Relaxed structures: P63/mmc La(0001) on C2/m Pt3Si(11-1)

9 cells of La(0001) on 4 of Pt3Si(11-1), with [2-1-10] along [1-10]; the film is strained by +0.1% and −2.6% in the plane and +1.8% along its normal. The learned potential PET-MAD placed the film on the substrate, for up to three pairs of terminations. DFT then relaxed up to 6 Å on each side of the interface, with the rest of the substrate held and the rest of the film rigid, and the same atoms of each slab alone.

The interface (La36Pt72Si24), relaxed in r2SCAN+rVV10:
132
Lattice="10.9789 0 0 5.3688 9.7327 0 0 0 35.84" pbc="T T F"
Pt 2.304 0.436 6.539
Pt 7.793 0.436 6.539
Pt 4.988 5.303 6.539
Pt 10.478 5.303 6.539
Si 6.675 2.482 6.805
Si 12.165 2.482 6.805
Pt 7.788 4.627 6.758
Pt 13.278 4.627 6.758
Si 9.36 7.348 6.805
Si 14.849 7.348 6.805
Pt 10.473 9.493 6.758
Pt 15.962 9.493 6.758
Pt 4.259 2.485 6.995
Pt 9.748 2.485 6.995
Pt 6.943 7.351 6.995
Pt 12.432 7.351 6.995
Si 3.747 4.311 8.607
Si 9.237 4.311 8.607
Si 6.432 9.178 8.607
Si 11.921 9.178 8.607
Pt 6.086 3.842 8.771
Pt 11.575 3.842 8.771
Pt 8.77 8.709 8.771
Pt 14.26 8.709 8.771
Pt 2.306 1.595 8.941
Pt 7.796 1.595 8.941
Pt 4.991 6.461 8.941
Pt 10.48 6.461 8.941
Pt 5.016 1.266 9.444
Pt 10.505 1.266 9.444
Pt 7.7 6.133 9.444
Pt 13.189 6.133 9.444
Pt 2.727 3.638 10.687
Pt 8.216 3.638 10.687
Pt 5.411 8.504 10.687
Pt 10.901 8.504 10.687
Pt 5.386 3.337 11.304
Pt 10.876 3.337 11.304
Pt 8.071 8.203 11.304
Pt 13.56 8.203 11.304
Si 3.914 0.581 11.381
Si 9.404 0.581 11.381
Si 6.599 5.447 11.381
Si 12.088 5.447 11.381
Pt 1.542 1.043 11.496
Pt 7.031 1.043 11.496
Pt 4.226 5.91 11.496
Pt 9.715 5.91 11.496
Pt 3.599 2.229 13.124
Pt 9.088 2.229 13.124
Pt 6.283 7.096 13.124
Pt 11.773 7.096 13.124
Si 6.715 2.692 13.239
Si 12.205 2.692 13.239
Si 9.4 7.558 13.239
Si 14.889 7.558 13.239
Pt 13.443 4.785 13.291
Pt 16.088 9.633 13.276
Pt 10.628 9.659 13.313
Pt 7.99 4.808 13.368
Pt 10.672 4.523 13.835
Pt 5.228 4.577 13.896
Pt 13.282 9.232 13.948
Pt 7.801 9.432 13.902
Pt 10.911 1.926 15.062
Pt 5.491 2.075 15.073
Pt 14.023 6.593 15.215
Pt 8.451 7.162 15.338
Pt 2.708 1.934 15.591
Si 3.653 4.175 15.649
Si 7.336 4.919 15.63
Pt 8.182 1.506 15.731
Pt 5.695 6.649 15.897
Pt 11.313 6.968 15.924
Si 6.713 8.814 15.895
Pt 15.313 9.111 15.957
Pt 10.089 9.371 15.988
Pt 12.307 4.356 16.067
Si 12.534 9.069 16.296
Pt 9.534 4.988 16.455
Pt 5.565 4.025 17.037
Si 10.49 2.917 17.134
Pt 0.912 0.883 17.448
Si 3.465 0.899 17.518
Pt 6.21 1.365 17.65
Pt 8.148 3.193 17.852
Si 12.211 5.835 17.907
Pt 13.839 7.615 17.852
Pt 8.242 8.462 18.07
Si 5.063 6.058 18.161
Pt 7.471 5.771 18.45
Pt 5.61 8.257 18.625
Pt 10.176 6.713 18.681
La 9.007 0.587 18.796
Pt 12.254 3.266 18.771
Pt 3.944 2.548 19.021
Pt 3.203 5.142 19.213
La 10.74 9.473 19.711
La 9.959 4.095 20.038
La 6.259 3.638 20.162
La 1.666 0.635 20.308
La 12.165 6.673 20.892
La 8.055 7.023 20.957
La 4.344 7.372 20.961
La 2.884 3.522 21.671
La 8.017 2.144 23.385
La 11.38 8.653 23.605
La 7.792 8.896 23.647
La 11.354 2.212 23.65
La 15.168 8.968 23.708
La 5.948 5.401 23.838
La 9.727 5.419 23.804
La 4.509 2.049 23.907
La 13.412 5.609 24.07
La 0.318 0.022 26.842
La 3.977 0.022 26.842
La 7.637 0.022 26.842
La 2.107 3.267 26.842
La 5.767 3.267 26.842
La 9.426 3.267 26.842
La 3.897 6.511 26.842
La 7.556 6.511 26.842
La 11.216 6.511 26.842
La 3.952 2.206 29.646
La 7.612 2.206 29.646
La 11.271 2.206 29.646
La 5.742 5.45 29.646
La 9.401 5.45 29.646
La 13.061 5.45 29.646
La 7.531 8.694 29.646
La 11.191 8.694 29.646
La 14.85 8.694 29.646

The strained slab of P63/mmc La(0001) alone (La36), relaxed in r2SCAN+rVV10:
36
Lattice="10.9789 0 0 5.3688 9.7327 0 0 0 22.4" pbc="T T F"
La 4.046 2.226 6.816
La 7.717 2.293 6.819
La 11.414 2.257 6.829
La 5.887 5.502 6.826
La 9.494 5.469 6.815
La 13.165 5.538 6.82
La 11.335 8.748 6.826
La 14.944 8.714 6.817
La 7.636 8.782 6.818
La 5.678 1.197 9.646
La 9.341 1.181 9.634
La 3.811 4.428 9.631
La 11.127 4.44 9.647
La 5.597 7.687 9.646
La 9.261 7.669 9.63
La 2.021 1.196 9.681
La 7.47 4.441 9.68
La 12.92 7.684 9.681
La 2.24 3.15 12.713
La 5.9 3.15 12.713
La 9.559 3.15 12.713
La 4.03 6.394 12.713
La 7.689 6.394 12.713
La 11.349 6.394 12.713
La 5.819 9.638 12.713
La 9.479 9.638 12.713
La 13.138 9.638 12.713
La 4.085 2.089 15.517
La 7.744 2.089 15.517
La 11.404 2.089 15.517
La 5.874 5.333 15.517
La 9.534 5.333 15.517
La 13.194 5.333 15.517
La 7.664 8.578 15.517
La 11.324 8.578 15.517
La 14.983 8.578 15.517
